Relaxed point defects in CdGeIn2N4 (Pmn21)

Each is one defect in a periodic cell, named by the atoms that it adds and removes. Nearby atoms may have rearranged, and its site needn't be the most stable one. Unless it was free, the lattice is the bulk crystal's, which may come from another functional.

One interstitial N atom (Cd8Ge8In16N33, charge -1), loosely relaxed in r2SCAN:
65
Lattice="6.992 5.8776 -5.5826 6.992 -5.8776 -5.5826 -6.992 5.8776 -5.5826" pbc="T T T"
N 6.882 5.04 -14.52
In 5.157 3.944 -13.962
In 8.699 4.043 -13.984
N 6.975 1.21 -12.093
N 1.971 4.067 -11.959
N 3.508 0.721 -11.812
N 4.979 3.951 -11.821
N 8.971 3.982 -11.837
N 3.436 6.691 -11.764
N 1.947 9.848 -11.813
N 10.523 0.806 -11.695
In 1.83 1.999 -11.343
In 5.176 1.908 -11.184
In 8.763 1.939 -11.194
Ge 3.48 4.901 -11.219
In 1.718 7.811 -11.166
Cd 6.966 4.805 -11.118
N 1.613 2.493 -9.373
N 3.592 4.977 -9.354
N 3.511 -1.202 -9.349
N 10.457 -1.091 -9.339
N 8.5 1.94 -9.052
N 6.958 -0.705 -8.957
N -1.515 1.881 -9
N 5.44 1.947 -9.04
N -1.595 7.819 -9.036
N 1.495 7.856 -9.021
N 6.999 5.112 -8.886
N -0.041 5.244 -8.943
In 8.691 -1.908 -8.512
In 5.274 -1.891 -8.365
Cd 10.458 0.98 -8.427
Ge 6.981 1.078 -8.393
In -1.664 3.946 -8.401
In 5.219 4.002 -8.409
In 8.731 3.966 -8.369
In 1.804 4.291 -8.424
Ge -0.054 7.011 -8.379
Cd 3.493 6.988 -8.362
Cd 3.628 0.83 -8.346
N 1.555 1.547 -8.311
Ge -0.149 0.878 -8.203
N 7.036 -4.718 -6.578
N 6.964 1.172 -6.529
N -0.21 0.959 -6.344
N -1.954 3.956 -6.26
N 5.011 3.991 -6.262
N 1.943 4.056 -6.284
N 5.049 -1.921 -6.221
N 3.532 0.738 -6.046
In 1.696 1.904 -5.9
In 5.319 -3.961 -5.572
Ge 3.515 -1.057 -5.566
Cd 7.02 -0.942 -5.618
In 5.216 1.95 -5.596
Ge -3.492 4.828 -5.63
Ge 3.489 4.874 -5.612
Cd -0.03 4.978 -5.639
Cd 6.983 4.98 -5.63
In -1.853 1.933 -5.532
N 3.52 -1.223 -3.708
N 1.507 1.929 -3.609
N -1.53 1.964 -3.417
Cd 3.436 0.92 -2.946
Ge 0.013 1.059 -2.865

One interstitial N atom (Cd8Ge8In16N33, charge -3), loosely relaxed in r2SCAN:
65
Lattice="6.992 5.8776 -5.5826 6.992 -5.8776 -5.5826 -6.992 5.8776 -5.5826" pbc="T T T"
N 6.92 5.114 -14.549
In 5.244 3.904 -13.987
In 8.689 4.064 -13.976
Cd 3.498 6.715 -13.94
N 6.937 1.16 -12.069
N 1.902 3.997 -11.893
N 5.095 3.997 -11.892
N 8.958 3.957 -11.827
N 1.957 9.751 -11.795
N 3.498 6.522 -11.726
N 10.49 0.778 -11.619
In 1.873 1.936 -11.073
In 5.122 1.936 -11.074
In 8.713 1.908 -11.148
Cd 0.018 4.891 -11.147
Cd 6.979 4.892 -11.147
In 1.829 7.694 -11.106
Ge 3.499 4.648 -11.008
N 3.497 2.934 -9.975
N 10.49 -1.21 -9.35
N 3.498 -1.125 -9.317
N 3.498 5.306 -9.188
N -1.543 7.746 -9.089
N 7.068 -0.763 -8.966
N -1.629 1.897 -9.001
N 8.625 1.898 -9.001
N 1.463 7.894 -8.985
N 1.342 1.857 -8.924
N 5.653 1.858 -8.925
N 0.034 5.11 -8.87
N 6.962 5.11 -8.87
Cd 3.499 1.053 -8.484
In 1.909 3.947 -8.511
In 5.088 3.948 -8.511
In 8.745 -1.973 -8.405
In 5.3 -1.813 -8.393
In -1.714 3.943 -8.362
In 8.71 3.943 -8.362
Ge -0.015 6.923 -8.359
Ge -0.127 1.003 -8.327
Ge 7.123 1.004 -8.327
Cd 3.498 7.174 -8.243
N 7.051 -4.717 -6.486
N -0.063 1.086 -6.453
N 7.058 1.086 -6.453
N 1.976 3.953 -6.301
N 5.02 3.953 -6.302
N -3.494 6.502 -6.252
N 5.031 -1.92 -6.243
N 3.498 0.738 -6.161
N -1.952 3.874 -6.212
In 1.738 1.904 -5.673
In 5.258 1.904 -5.673
Cd 0.008 4.922 -5.664
Cd 6.988 4.922 -5.664
In 5.275 -3.97 -5.566
Ge 3.498 -1.054 -5.595
Ge -3.494 4.775 -5.623
Ge 3.498 4.817 -5.625
In -1.825 1.816 -5.523
N 3.498 -1.194 -3.732
N 1.546 1.868 -3.507
N -1.459 2.016 -3.401
Cd 3.497 0.913 -2.868
Ge 0.02 1.045 -2.776

One interstitial N atom (Cd8Ge8In16N33, charge +2, atomic moments summing to 0.7 μB), loosely relaxed in r2SCAN:
65
Lattice="6.992 5.8776 -5.5826 6.992 -5.8776 -5.5826 -6.992 5.8776 -5.5826" pbc="T T T"
N 6.984 5.114 -14.494
In 5.254 3.963 -13.963
In 8.714 3.954 -13.943
N 6.968 1.171 -12.06
N 2.194 4.172 -12.041
N 8.925 3.944 -11.799
N 5.074 3.959 -11.804
N 1.957 9.833 -11.781
N 3.502 0.718 -11.694
N 10.471 0.771 -11.69
N 3.538 6.701 -11.689
N 1.34 3.77 -11.293
In 5.212 1.905 -11.132
In 8.734 1.911 -11.136
Cd 7.047 4.93 -11.144
Ge 3.788 5.008 -11.061
In 1.751 7.791 -11.13
In 1.677 1.444 -10.987
N 3.488 -1.161 -9.272
N 10.502 -1.131 -9.32
N 3.512 4.745 -9.278
N -1.526 1.904 -9.002
N 5.453 1.908 -9
N 8.528 1.899 -8.987
N -1.551 7.793 -9.002
N 1.522 7.782 -8.996
N 6.949 -0.744 -8.903
N 1.553 1.859 -8.936
N -0.025 5.131 -8.853
N 6.998 5.106 -8.891
In 8.663 -1.919 -8.729
In 5.241 -1.932 -8.35
Cd 10.49 0.945 -8.397
Ge 6.99 1.051 -8.354
In 5.277 3.946 -8.364
In 1.718 3.953 -8.403
Cd 3.549 0.899 -8.331
Ge -0.029 1.015 -8.327
In -1.761 3.93 -8.34
In 8.727 3.945 -8.344
Ge -0.014 6.942 -8.336
Cd 3.48 6.85 -8.349
N 6.955 -4.798 -6.486
N -0.015 1.116 -6.472
N 6.968 1.191 -6.483
N 4.958 -1.95 -6.221
N -1.956 3.963 -6.207
N 1.945 3.959 -6.222
N 4.997 3.968 -6.244
N 3.499 0.725 -6.085
In 5.22 -3.976 -5.559
Ge 3.44 -1.072 -5.55
In 1.765 1.88 -5.625
In 5.172 1.968 -5.562
Ge -3.485 4.79 -5.551
Cd 6.937 4.824 -5.591
Ge 3.485 4.857 -5.608
Cd -0.024 4.97 -5.645
In -1.709 1.967 -5.533
Cd 6.541 -0.69 -5.442
N 3.488 -1.167 -3.686
N -1.53 1.902 -3.395
N 1.532 1.88 -3.443
Cd 3.492 0.924 -2.807
Ge -0.001 1.017 -2.777

One interstitial N atom (Cd8Ge8In16N33, charge -2, atomic moments summing to 0.8 μB), loosely relaxed in r2SCAN:
65
Lattice="6.992 5.8776 -5.5826 6.992 -5.8776 -5.5826 -6.992 5.8776 -5.5826" pbc="T T T"
N 6.931 5.098 -14.542
In 5.247 3.899 -13.999
In 8.696 4.035 -13.971
Cd 3.498 6.721 -13.953
N 6.953 1.161 -12.077
N 1.909 3.993 -11.899
N 5.088 3.994 -11.898
N 3.499 0.698 -11.761
N 8.959 3.954 -11.82
N 1.965 9.792 -11.798
N 3.498 6.55 -11.725
N 10.49 0.763 -11.639
Cd 0.013 4.905 -11.161
Cd 6.984 4.906 -11.16
In 8.726 1.906 -11.149
In 1.831 1.959 -11.077
In 5.166 1.959 -11.077
Ge 3.498 4.693 -11.088
In 1.818 7.73 -11.133
N 3.497 3.029 -9.896
N 10.49 -1.211 -9.349
N 3.498 -1.129 -9.302
N 3.498 5.21 -9.232
N -1.536 7.737 -9.079
N 7.057 -0.779 -8.958
N -1.618 1.893 -9.002
N 8.614 1.893 -9.002
N 1.495 7.856 -8.997
N 1.363 1.839 -8.942
N 5.633 1.84 -8.943
N 0.029 5.103 -8.882
N 6.966 5.103 -8.881
Cd 3.498 1.032 -8.461
In 1.848 3.928 -8.48
In 5.147 3.928 -8.48
In 8.74 -1.979 -8.417
In 5.292 -1.842 -8.387
In -1.721 3.943 -8.367
In 8.717 3.943 -8.367
Ge -0.005 6.913 -8.364
Ge -0.117 0.99 -8.337
Ge 7.113 0.992 -8.337
Cd 3.498 7.117 -8.256
N 7.035 -4.716 -6.494
N -0.057 1.098 -6.466
N 7.053 1.098 -6.466
N 1.973 3.947 -6.293
N 5.023 3.947 -6.293
N 5.029 -1.923 -6.236
N 3.498 0.739 -6.154
N -1.96 3.915 -6.215
In 1.742 1.896 -5.658
In 5.254 1.896 -5.657
Cd 0.009 4.932 -5.655
Cd 6.987 4.931 -5.656
In 5.263 -3.972 -5.566
Ge 3.498 -1.051 -5.589
Ge -3.493 4.812 -5.598
Ge 3.498 4.81 -5.623
In -1.814 1.852 -5.55
N 3.498 -1.175 -3.722
N 1.539 1.859 -3.496
N -1.492 1.978 -3.414
Cd 3.497 0.92 -2.832
Ge 0.009 1.035 -2.781

One interstitial Cd atom (Cd9Ge8In16N32, charge +2), loosely relaxed in r2SCAN:
65
Lattice="6.992 5.8776 -5.5826 6.992 -5.8776 -5.5826 -6.992 5.8776 -5.5826" pbc="T T T"
N 6.991 5.097 -14.475
In 5.255 3.96 -13.927
In 8.725 3.96 -13.927
N 6.99 1.1 -12.093
N 3.637 0.668 -11.755
N 10.34 0.666 -11.757
N 1.914 3.911 -11.77
N 5 3.965 -11.791
N 8.982 3.964 -11.791
N 1.987 9.887 -11.792
N 3.465 6.607 -11.685
In 1.946 1.74 -11.274
In 5.269 1.93 -11.184
In 8.711 1.93 -11.184
Cd -0.001 10.794 -11.155
Ge 3.463 4.81 -11.132
Cd 6.991 4.892 -11.147
In 1.801 7.864 -11.143
Cd -0.004 3.241 -10.223
N 3.491 4.724 -9.27
N 3.488 -1.123 -9.245
N 10.492 -1.123 -9.246
N 5.435 1.955 -9.051
N 8.545 1.955 -9.051
N -1.512 1.926 -9.032
N 1.508 1.927 -9.032
N -1.525 7.797 -9.013
N 1.52 7.797 -9.013
N -0.002 5.077 -8.85
N 6.99 5.137 -8.879
N 6.99 -0.704 -8.794
In 5.249 -1.925 -8.375
In 8.732 -1.925 -8.375
Cd 3.517 0.957 -8.366
Cd 10.463 0.957 -8.367
Ge 6.99 1.15 -8.43
In 5.262 3.984 -8.355
In 8.718 3.985 -8.356
Cd 3.46 6.817 -8.439
Ge -0.002 6.908 -8.38
Ge -0.002 0.982 -8.319
In -1.834 4 -8.195
In 1.831 4 -8.199
N 6.99 1.474 -6.579
N -0.001 1.097 -6.468
N 6.99 -4.71 -6.442
N 5.077 -1.968 -6.185
N 5.003 4.01 -6.209
N 3.525 0.729 -6.101
N -1.936 3.891 -6.092
N 1.934 3.89 -6.095
Cd 6.994 -0.557 -6.02
In 5.039 -4.143 -5.695
In 5.188 1.986 -5.56
Ge 3.528 -1.069 -5.549
In -1.759 1.827 -5.528
In 1.756 1.827 -5.528
Ge -3.464 4.799 -5.522
Ge 3.461 4.798 -5.523
Cd 0 4.936 -5.521
N 3.499 -1.154 -3.686
N -1.541 1.9 -3.379
N 1.536 1.899 -3.379
Cd 3.527 0.939 -2.856
Ge -0.002 1.042 -2.742

One interstitial Ge atom (Cd8Ge9In16N32, charge +4), loosely relaxed in r2SCAN:
65
Lattice="6.992 5.8776 -5.5826 6.992 -5.8776 -5.5826 -6.992 5.8776 -5.5826" pbc="T T T"
N 7.004 5.056 -14.484
In 5.268 3.931 -13.992
In 8.789 4.001 -13.96
N 6.995 1.125 -12.072
N 1.944 10.048 -11.908
N 1.937 3.877 -11.836
N 5.089 3.934 -11.836
N 8.964 3.924 -11.817
N 3.524 0.78 -11.698
N 10.464 0.746 -11.533
In 1.573 8.086 -11.49
Ge 3.52 4.623 -11.28
N 3.2 6.541 -11.306
In 1.737 1.835 -11.18
Cd 7.018 4.923 -11.192
In 5.24 1.888 -11.147
In 8.721 1.92 -11.1
Ge 2.111 6.08 -9.7
N 3.524 -1.176 -9.341
N 3.359 4.703 -9.288
N 10.489 -1.134 -9.22
N 1.547 7.767 -9.12
N 1.501 1.797 -9.031
N 5.423 1.967 -9.017
N 0.412 5.266 -9.037
N -1.548 7.766 -9.042
N 7.002 -0.711 -8.929
N -1.548 1.877 -8.925
N 8.505 1.975 -8.93
N 6.946 5.156 -8.938
In 8.736 4.088 -8.478
In 5.289 -1.872 -8.407
In 8.699 -1.936 -8.413
Cd 3.511 0.896 -8.42
Cd 10.432 0.955 -8.444
Ge 6.944 1.071 -8.386
In -1.719 3.937 -8.395
Cd -3.485 6.814 -8.363
Ge -0.014 0.959 -8.328
In 5.274 3.987 -8.334
Ge -0.053 7.001 -8.32
In 1.757 3.671 -8.166
Cd 3.919 7.002 -7.985
N 6.936 -4.725 -6.501
N -0.07 1.123 -6.474
N 6.908 1.118 -6.513
N 5.019 -1.957 -6.259
N -1.968 3.943 -6.272
N 3.447 0.724 -6.164
N 4.994 3.958 -6.204
N 1.942 3.897 -6.092
Cd 6.94 -1 -5.756
Ge 3.509 -1.058 -5.618
In -1.838 1.893 -5.583
In 5.145 1.889 -5.606
Ge -3.468 4.874 -5.611
Cd -0.017 4.904 -5.591
Cd 6.926 4.984 -5.583
In 5.259 -3.944 -5.469
In 1.718 1.814 -5.514
Ge 3.477 4.8 -5.505
N 3.574 -1.129 -3.753
N -1.463 1.969 -3.485
N 1.565 1.884 -3.389
Ge 0.024 1.055 -2.779

One interstitial Ge atom (Cd8Ge9In16N32, charge +2), loosely relaxed in r2SCAN:
65
Lattice="6.992 5.8776 -5.5826 6.992 -5.8776 -5.5826 -6.992 5.8776 -5.5826" pbc="T T T"
N 7.021 5.175 -14.52
In 8.716 3.975 -13.957
In 5.322 3.969 -13.917
N 7.031 1.074 -12.095
N 5.036 3.944 -11.787
N 8.81 3.972 -11.807
N 1.983 9.8 -11.841
N 10.505 0.742 -11.651
N 3.477 6.565 -11.681
N 1.995 3.864 -11.616
In 1.9 1.649 -11.346
In 5.292 1.904 -11.203
In 8.773 1.913 -11.202
Cd 6.941 4.966 -11.17
Ge 3.542 4.801 -11.076
In 1.784 7.76 -11.145
Ge 0.491 3.687 -10.285
N 3.43 -1.063 -9.346
N 10.516 -1.172 -9.174
N 1.398 2.156 -9.184
N 3.591 4.756 -9.215
N 5.451 1.942 -9.058
N 8.55 1.92 -9.062
N -1.589 1.914 -8.984
N -1.448 7.776 -9.008
N 1.598 7.79 -9.002
N 7.057 5.125 -8.917
N 6.967 -0.744 -8.775
N 0.191 5.012 -8.796
In 5.163 -2 -8.592
Cd 10.464 0.934 -8.362
Cd 3.508 0.978 -8.413
Ge -0.023 1.083 -8.391
Ge 7.006 1.127 -8.432
In 8.775 3.957 -8.402
Ge 0.087 6.891 -8.376
In 8.729 -1.907 -8.273
In -1.733 3.963 -8.321
In 5.355 3.976 -8.341
Cd 3.556 6.844 -8.34
In 2.02 4.018 -8.05
N 6.976 1.339 -6.552
N 6.988 -4.778 -6.497
N 4.705 -2.056 -6.472
N 0.06 1.174 -6.536
Cd 6.302 -0.642 -6.266
N -1.926 3.903 -6.178
N 5.015 4.001 -6.195
N -3.349 6.537 -6.227
N 3.487 0.752 -6.146
N 1.986 3.951 -5.989
In 5.237 -3.945 -5.574
Ge 3.368 -1.073 -5.635
In -1.754 1.825 -5.643
Ge -3.481 4.778 -5.623
Cd 7.013 4.889 -5.605
In 1.759 1.88 -5.48
In 5.182 2.005 -5.54
Cd 0.001 4.924 -5.527
Ge 3.532 4.865 -5.446
N 3.544 -1.162 -3.769
N -1.493 1.853 -3.503
N 1.573 1.919 -3.336
Cd 3.573 0.923 -2.895
Ge 0.021 1.024 -2.776

One interstitial Ge atom (Cd8Ge9In16N32, charge +3, atomic moments summing to 0.8 μB), loosely relaxed in r2SCAN:
65
Lattice="6.992 5.8776 -5.5826 6.992 -5.8776 -5.5826 -6.992 5.8776 -5.5826" pbc="T T T"
N 7.003 5.055 -14.491
In 8.756 3.952 -13.964
In 5.251 3.97 -13.94
N 6.966 1.196 -11.961
N 1.984 3.93 -11.861
N 1.956 9.951 -11.872
N 8.968 3.944 -11.826
N 5.063 3.967 -11.784
N 3.509 0.763 -11.689
N 3.503 6.649 -11.691
N 10.476 0.753 -11.622
In 1.778 7.937 -11.425
Ge 3.527 4.817 -11.284
In 1.759 1.89 -11.197
Cd 7.019 4.937 -11.196
In 5.18 1.936 -11.105
In 8.763 1.935 -11.101
Ge 1.658 5.842 -9.729
N 3.491 -1.203 -9.337
N 3.268 4.828 -9.312
N 10.501 -1.122 -9.249
N 1.549 1.796 -9.051
N -1.498 1.888 -8.992
N 5.402 1.974 -8.985
N 8.519 1.96 -8.965
N 1.535 7.628 -9.019
N -1.565 7.799 -8.99
N 6.979 -0.707 -8.883
N 6.943 5.149 -8.933
N 0.162 5.163 -8.741
In 5.262 -1.911 -8.432
In 8.719 -1.916 -8.439
Cd 3.522 0.855 -8.388
Ge 0.012 0.97 -8.362
Cd 10.492 0.963 -8.414
Ge 6.958 1.102 -8.385
In -1.716 3.929 -8.397
In 8.717 4.043 -8.442
Cd -3.496 6.793 -8.357
In 5.241 4.008 -8.346
Cd 3.74 6.941 -8.186
Ge -0.123 7.007 -8.19
In 1.775 3.621 -8.101
N 6.975 -4.732 -6.499
N 0.034 1.141 -6.508
N 6.959 1.194 -6.513
N 5.008 -1.965 -6.271
N -1.943 3.974 -6.263
N 5.003 3.972 -6.219
N 3.515 0.731 -6.128
N 1.954 3.913 -6.055
Cd 6.914 -0.988 -5.926
Ge 3.512 -1.059 -5.599
In -1.729 1.921 -5.623
In 5.207 1.923 -5.57
Ge -3.472 4.85 -5.611
Cd -0.017 4.945 -5.57
Cd 6.967 4.955 -5.596
In 5.252 -3.976 -5.534
In 1.78 1.814 -5.495
Ge 3.501 4.832 -5.52
N 3.542 -1.151 -3.734
N -1.477 1.942 -3.485
N 1.559 1.891 -3.385
Ge 0.013 1.054 -2.776

One interstitial In atom (Cd8Ge8In17N32, charge +3), loosely relaxed in r2SCAN:
65
Lattice="6.992 5.8776 -5.5826 6.992 -5.8776 -5.5826 -6.992 5.8776 -5.5826" pbc="T T T"
N 6.991 5.104 -14.477
In 5.263 3.952 -13.926
In 8.718 3.952 -13.926
N 6.99 1.053 -12.118
N 3.682 0.639 -11.771
N 4.986 3.959 -11.791
N 8.996 3.959 -11.792
N 1.987 9.902 -11.786
N 1.873 3.886 -11.725
N 3.458 6.598 -11.693
In 2.005 1.692 -11.295
In 5.291 1.925 -11.198
In 8.689 1.925 -11.198
Cd 0 10.809 -11.154
Ge 3.452 4.804 -11.12
Cd 6.991 4.891 -11.136
In 1.804 7.876 -11.147
In -0.005 3.237 -10.279
N 3.488 4.724 -9.262
N 3.483 -1.112 -9.229
N 10.497 -1.111 -9.23
N -1.462 1.982 -9.088
N 1.458 1.983 -9.089
N 5.432 1.969 -9.065
N 8.548 1.968 -9.065
N -1.518 7.786 -9.022
N 1.513 7.786 -9.021
N -0.002 5.011 -8.888
N 6.991 5.158 -8.852
N 6.991 -0.695 -8.76
Cd 3.449 6.818 -8.451
In 5.244 -1.924 -8.368
In 8.737 -1.925 -8.367
Cd 3.519 0.971 -8.371
Cd 10.461 0.972 -8.371
Ge 6.99 1.176 -8.443
In 5.264 3.995 -8.351
In 8.717 3.995 -8.352
Ge -0.002 6.879 -8.406
Ge -0.002 0.984 -8.323
In -1.853 4.007 -8.161
In 1.849 4.007 -8.163
N 6.99 1.519 -6.593
N -0.002 1.096 -6.476
N 6.991 -4.632 -6.401
N 5.004 4.026 -6.202
N 3.306 6.517 -6.189
N 5.117 -1.991 -6.142
Cd 6.991 -0.514 -6.104
N 3.531 0.72 -6.11
N -1.932 3.867 -6.068
N 1.93 3.866 -6.07
In 4.985 -4.187 -5.713
In 5.186 1.998 -5.565
Ge 3.537 -1.074 -5.537
In -1.758 1.803 -5.511
In 1.755 1.804 -5.512
Ge -3.455 4.784 -5.508
Ge 3.452 4.784 -5.508
Cd -0.001 4.917 -5.495
N 3.501 -1.153 -3.68
N -1.546 1.903 -3.359
N 1.542 1.903 -3.361
Cd 3.539 0.94 -2.867
Ge -0.001 1.064 -2.721

One interstitial In atom (Cd8Ge8In17N32, charge +1), loosely relaxed in r2SCAN:
65
Lattice="6.992 5.8776 -5.5826 6.992 -5.8776 -5.5826 -6.992 5.8776 -5.5826" pbc="T T T"
N 7.005 5.131 -14.508
In 5.305 3.944 -13.931
In 8.702 3.941 -13.93
N 7.006 1.212 -12.045
N 2.049 3.895 -11.925
N 3.572 0.691 -11.75
N 10.438 0.689 -11.753
N 5.057 3.978 -11.803
N 8.957 3.977 -11.802
N 1.985 9.835 -11.825
N 3.486 6.606 -11.712
In 1.856 1.823 -11.292
In 5.227 1.939 -11.189
In 8.786 1.938 -11.189
Ge 3.502 4.807 -11.191
Cd 7.007 4.907 -11.185
In 1.788 7.802 -11.155
In 0.004 3.576 -10.039
N 3.422 -1.088 -9.257
N 10.588 -1.083 -9.261
N 3.51 4.728 -9.31
N -1.471 2.002 -9.063
N 1.501 1.998 -9.06
N 5.432 1.956 -9.064
N 8.576 1.957 -9.064
N -1.499 7.765 -9.015
N 1.521 7.764 -9.015
N 7.006 -0.707 -8.852
N 7.004 5.134 -8.941
In 5.204 -1.939 -8.508
In 8.808 -1.938 -8.512
Ge 7.004 1.171 -8.481
Ge 0.014 1.023 -8.355
Cd 3.502 0.976 -8.387
Cd 10.508 0.98 -8.39
In 5.292 3.99 -8.386
In 8.715 3.991 -8.384
N 0.009 5.014 -8.414
Cd 3.487 6.818 -8.434
Ge 0.01 6.897 -8.312
In -1.939 3.978 -8.098
In 1.959 3.977 -8.106
N 7.006 1.403 -6.611
N 7.007 -4.804 -6.498
N 0.013 1.133 -6.507
Cd 7.015 -0.748 -6.422
N 4.978 -1.981 -6.337
N 5.037 3.958 -6.242
N 3.535 0.728 -6.127
N -1.971 3.909 -6.007
N 2 3.908 -6.014
In 5.163 -4.059 -5.715
Ge 3.519 -1.071 -5.605
In 1.781 1.817 -5.552
In 5.232 1.924 -5.574
Cd 7.007 4.884 -5.596
Cd 0.016 4.974 -5.632
In -1.752 1.817 -5.549
Ge -3.527 4.824 -5.521
Ge 3.555 4.822 -5.525
N 3.506 -1.149 -3.725
N -1.522 1.879 -3.418
N 1.547 1.88 -3.422
Cd 3.528 0.942 -2.85
Ge 0.014 1.025 -2.777

One interstitial In atom (Cd8Ge8In17N32, charge +2, atomic moments summing to 0.7 μB), loosely relaxed in r2SCAN:
65
Lattice="6.992 5.8776 -5.5826 6.992 -5.8776 -5.5826 -6.992 5.8776 -5.5826" pbc="T T T"
N 7.005 5.116 -14.502
In 5.285 3.955 -13.942
In 8.726 3.957 -13.94
N 7.004 1.092 -12.114
N 3.667 0.651 -11.781
N 1.914 3.892 -11.77
N 5.009 3.967 -11.81
N 9.007 3.966 -11.81
N 2.001 9.888 -11.809
N 3.474 6.601 -11.711
In 1.976 1.714 -11.307
In 5.283 1.932 -11.214
In 8.727 1.931 -11.214
Cd 7.007 4.89 -11.167
In 1.812 7.863 -11.16
Ge 3.474 4.807 -11.144
In 0.006 3.338 -10.236
N 3.503 4.73 -9.283
N 3.483 -1.101 -9.246
N 10.529 -1.099 -9.248
N -1.449 1.996 -9.099
N 1.47 1.997 -9.1
N 5.44 1.97 -9.085
N 8.57 1.97 -9.085
N -1.502 7.787 -9.033
N 1.526 7.789 -9.033
N 7.005 5.15 -8.895
N 7.006 -0.689 -8.788
N 0.012 5.017 -8.797
Ge 7.005 1.189 -8.475
Cd 3.47 6.825 -8.463
In 5.248 -1.927 -8.406
In 8.766 -1.929 -8.412
Cd 3.52 0.982 -8.392
Cd 10.489 0.982 -8.389
In 5.281 3.996 -8.372
In 8.73 3.996 -8.374
Ge 0.013 6.887 -8.399
Ge 0.011 0.997 -8.345
In -1.857 4.011 -8.153
In 1.881 4.009 -8.156
N 7.006 1.518 -6.619
N 0.013 1.104 -6.498
N 7.004 -4.686 -6.443
N 5.112 -1.986 -6.183
Cd 7.022 -0.552 -6.237
N 5.018 4.008 -6.225
N 3.349 6.526 -6.203
N 3.545 0.721 -6.132
N -1.927 3.88 -6.063
N 1.954 3.877 -6.065
In 5.038 -4.168 -5.725
Ge 3.55 -1.071 -5.562
In 5.207 1.98 -5.579
Cd 7.005 4.915 -5.595
In -1.746 1.808 -5.534
In 1.773 1.805 -5.534
Ge -3.459 4.795 -5.521
Ge 3.486 4.794 -5.524
Cd 0.014 4.934 -5.534
N 3.515 -1.147 -3.7
N -1.526 1.9 -3.388
N 1.552 1.899 -3.389
Cd 3.547 0.946 -2.877
Ge 0.013 1.05 -2.749

N in place of one Cd atom (Cd7Ge8In16N33, charge +1), loosely relaxed in r2SCAN:
64
Lattice="6.992 5.8776 -5.5826 6.992 -5.8776 -5.5826 -6.992 5.8776 -5.5826" pbc="T T T"
N 6.994 5.111 -14.479
In 5.277 3.945 -13.963
In 8.71 3.946 -13.963
Cd 3.546 6.823 -13.942
N 1.953 3.972 -11.909
N 5.04 3.914 -11.82
N 8.95 3.913 -11.82
N 1.878 9.834 -11.773
N 3.467 0.736 -11.727
N 10.521 0.737 -11.727
N 3.507 6.615 -11.688
N 6.994 0.735 -11.552
In 1.747 1.931 -11.193
Ge 3.492 4.82 -11.191
Cd 6.995 4.943 -11.186
In 1.758 7.764 -11.196
Cd 0.002 10.859 -11.159
In 5.118 1.91 -11.083
In 8.87 1.909 -11.083
N 6.993 -0.447 -9.521
N 3.468 -1.126 -9.305
N 10.519 -1.126 -9.304
N 3.471 4.709 -9.329
N -1.525 1.908 -9.05
N 1.528 1.909 -9.05
N 5.403 1.994 -8.971
N 8.586 1.994 -8.971
N 0.002 5.046 -8.941
N 6.994 5.143 -8.928
N -1.506 7.737 -8.943
N 1.508 7.737 -8.942
In 5.21 -1.948 -8.487
In 8.778 -1.947 -8.486
Cd 3.45 0.945 -8.361
Ge 0.002 1.038 -8.391
Ge 6.995 1.216 -8.443
Ge 0.001 6.787 -8.413
Cd 3.508 6.787 -8.42
In -1.735 3.936 -8.323
In 1.74 3.937 -8.324
In 5.238 4.035 -8.347
In 8.751 4.036 -8.346
N 6.994 1.06 -6.577
N 6.995 -4.714 -6.53
N 0.002 1.123 -6.524
N 5.045 -1.906 -6.326
N -2.124 3.884 -6.277
N 2.13 3.885 -6.278
N 5.118 3.956 -6.19
N 3.489 0.736 -6.107
In 5.25 -3.948 -5.611
Ge 3.506 -1.058 -5.608
Cd 6.994 -0.997 -5.625
In -1.737 1.943 -5.623
In 1.742 1.944 -5.625
In 5.236 1.885 -5.614
Ge -3.541 4.807 -5.602
Ge 3.546 4.807 -5.602
N 0.001 5.445 -5.303
N 3.526 -1.169 -3.747
N -1.525 1.912 -3.469
N 1.528 1.913 -3.471
Cd 3.486 0.909 -2.838
Ge 0.003 1.052 -2.807

N in place of one Cd atom (Cd7Ge8In16N33, charge +3), loosely relaxed in r2SCAN:
64
Lattice="6.992 5.8776 -5.5826 6.992 -5.8776 -5.5826 -6.992 5.8776 -5.5826" pbc="T T T"
N 7.012 5.098 -14.488
In 5.249 3.967 -13.978
In 8.689 3.928 -13.88
N 1.99 3.984 -11.902
N 8.92 3.83 -11.756
N 5.058 3.974 -11.827
N 2.031 9.804 -11.832
N 10.471 0.694 -11.736
N 3.47 0.796 -11.709
N 3.494 6.636 -11.702
In 1.68 2.016 -11.18
Ge 3.481 4.818 -11.18
Cd 7.034 4.899 -11.163
In 1.77 7.777 -11.163
In 8.838 1.801 -11.04
In 5.051 2.034 -11.006
N 10.503 -1.148 -9.307
N 3.506 4.703 -9.324
N 3.458 -1.152 -9.237
N -1.547 1.848 -9.039
N 1.52 1.912 -9.041
N 8.503 1.906 -8.961
N 0.06 5.085 -9.013
N -1.568 7.766 -8.987
N 1.53 7.775 -8.975
N 6.95 -0.722 -8.857
N 5.422 1.929 -8.942
N 6.985 5.135 -8.913
In -1.658 3.913 -8.759
Ge -0.021 6.866 -8.667
In 8.683 -1.872 -8.502
In 5.286 -1.897 -8.389
Cd 10.48 0.907 -8.382
Ge 0.012 1.019 -8.391
In 8.698 3.963 -8.391
Cd 3.483 6.766 -8.39
Cd 3.451 0.972 -8.308
Ge 6.962 1.03 -8.333
In 1.776 3.941 -8.323
In 5.259 3.995 -8.331
N 6.995 -4.774 -6.5
N 0.016 1.119 -6.523
N 6.975 1.201 -6.457
N -0.12 6.607 -6.349
N 5.005 -1.961 -6.201
N 1.996 3.939 -6.235
N 5.067 3.951 -6.196
N -1.206 4.514 -6.244
N -0.61 5.501 -6.211
N 3.432 0.698 -6.081
Cd 7.011 -0.948 -5.787
In 5.206 -4.036 -5.645
Ge 3.461 -1.094 -5.58
In 5.158 1.897 -5.61
In 1.73 1.965 -5.574
Ge 3.488 4.776 -5.589
Cd 6.959 4.923 -5.577
In -1.692 1.614 -5.476
Ge -3.821 5.038 -5.407
N 3.482 -1.164 -3.695
N -1.553 1.915 -3.401
N 1.523 1.921 -3.429
Cd 3.443 0.932 -2.838
Ge 0.018 1.046 -2.78
